Relaxed surfaces of TiW2B4 (Immm)

Miller indices refer to the conventional cell with roughly a = 3.1 Å, b = 3.2 Å, c = 13.7 Å. A slab's termination, or an adsorbate's site, needn't be the most stable one. Unless it was free, the lattice is the bulk crystal's, which may come from another functional.

A (112) slab with B2TiW2 beyond the crystal's formula (B38Ti10W20), relaxed in r2SCAN:
68
Lattice="4.4205 0 0 -0.1464 14.3685 0 0 0 24.1342" pbc="T T F"
B 1.14 1.512 7.377
B 1.086 8.724 7.435
B -0.023 12.841 7.614
B 0.077 0.152 7.741
W 3.338 2.058 7.761
W 3.263 9.29 7.773
Ti 2.181 6.583 7.919
Ti 2.118 13.716 7.901
B 0.042 7.438 8.056
B 3.253 11.644 8.069
W 1.116 3.654 8.224
B 3.294 4.332 8.248
W 1.057 10.978 8.183
B 3.421 0.713 9.485
B 3.376 7.874 9.457
B 2.27 4.998 9.625
W 1.178 1.396 9.724
B 2.219 12.199 9.685
W 1.153 8.595 9.756
Ti 0.052 5.812 9.881
Ti -0.008 13.018 9.994
W 3.384 3.051 10.24
B 2.285 6.649 10.204
W 3.335 10.279 10.18
B 2.198 13.847 10.213
B 1.132 10.956 10.435
B 1.186 3.762 10.471
B 1.288 0.035 11.605
B 1.22 7.203 11.563
W 3.487 0.725 11.798
B 0.137 4.318 11.809
W 3.433 7.918 11.78
B 0.079 11.502 11.8
Ti 2.357 5.147 12.067
Ti 2.283 12.331 12.067
B 0.156 5.975 12.325
W 1.226 9.568 12.336
B 0.067 13.16 12.334
W 1.281 2.375 12.354
B 3.425 10.258 12.529
B 3.493 3.09 12.572
B 3.527 6.531 13.663
B 3.435 13.705 13.7
B 2.428 3.644 13.93
W 1.329 7.243 13.894
B 2.369 10.815 13.921
W 1.378 0.014 13.954
Ti 0.154 11.643 14.141
Ti 0.241 4.481 14.253
W 3.561 1.698 14.378
W 3.535 8.897 14.41
B 2.348 12.463 14.449
B 2.443 5.295 14.509
B 1.292 9.58 14.65
B 1.337 2.419 14.677
B 1.419 5.961 15.886
W 3.597 6.64 15.91
W 3.51 13.683 15.951
B 0.25 2.855 16.078
B 1.313 13.018 16.065
Ti 2.532 3.71 16.215
Ti 2.449 10.946 16.234
W 1.451 1.003 16.362
W 1.376 8.235 16.373
B 0.215 10.142 16.393
B 0.17 11.82 16.52
B 3.627 1.569 16.699
B 3.573 8.781 16.758

A (112) slab with B2TiW2 beyond the crystal's formula (B38Ti10W20), relaxed in r2SCAN:
68
Lattice="4.4205 0 0 -0.1464 14.3685 0 0 0 24.1342" pbc="T T F"
B 1.09 8.726 7.432
B 0.081 5.686 7.624
B -0.052 12.812 7.658
W 3.436 2.161 7.794
B 0.033 7.365 7.771
W 3.279 9.256 7.807
Ti 2.224 6.547 7.919
Ti 2.103 13.626 7.918
B 4.413 0.087 8.037
B 3.362 4.488 7.987
B 3.236 11.601 8.091
W 1.165 3.825 8.208
W 1.043 10.936 8.201
B 3.403 0.666 9.425
B 3.365 7.892 9.518
W 1.2 1.368 9.587
B 2.3 5.016 9.71
B 2.2 12.171 9.703
W 1.128 8.558 9.766
Ti 0.083 5.839 10.003
Ti -0.032 12.994 9.996
W 3.409 3.067 10.154
B 2.293 6.659 10.238
W 3.324 10.25 10.216
B 2.185 13.826 10.212
B 1.209 3.776 10.441
B 1.121 10.931 10.464
B 1.279 0.061 11.554
B 1.216 7.219 11.625
W 3.493 0.745 11.756
B 0.151 4.314 11.795
W 3.415 7.925 11.828
B 0.076 11.492 11.816
Ti 2.357 5.147 12.067
Ti 2.283 12.331 12.067
W 1.299 2.369 12.306
B 0.142 5.979 12.339
B 0.071 13.169 12.319
W 1.22 9.548 12.379
B 3.497 3.074 12.509
B 3.434 10.232 12.58
B 3.504 6.517 13.693
B 3.445 13.73 13.67
W 1.389 0.043 13.919
B 2.42 3.634 13.897
B 2.382 10.836 13.923
W 1.304 7.226 13.98
Ti 0.21 4.454 14.131
Ti 0.179 11.668 14.139
W 3.585 1.735 14.368
B 2.413 5.278 14.425
B 2.367 12.491 14.431
W 3.513 8.926 14.547
B 1.349 2.401 14.616
B 1.31 9.627 14.709
W 3.548 6.468 15.926
W 3.524 13.726 15.933
B 1.331 13.06 16.044
B 1.351 5.805 16.148
B 0.3 10.206 16.097
Ti 2.489 3.746 16.215
Ti 2.464 11.035 16.216
W 1.434 1.037 16.327
W 1.277 8.132 16.34
B 0.26 2.928 16.363
B 0.212 4.607 16.51
B 0.199 11.85 16.476
B 3.623 1.568 16.703
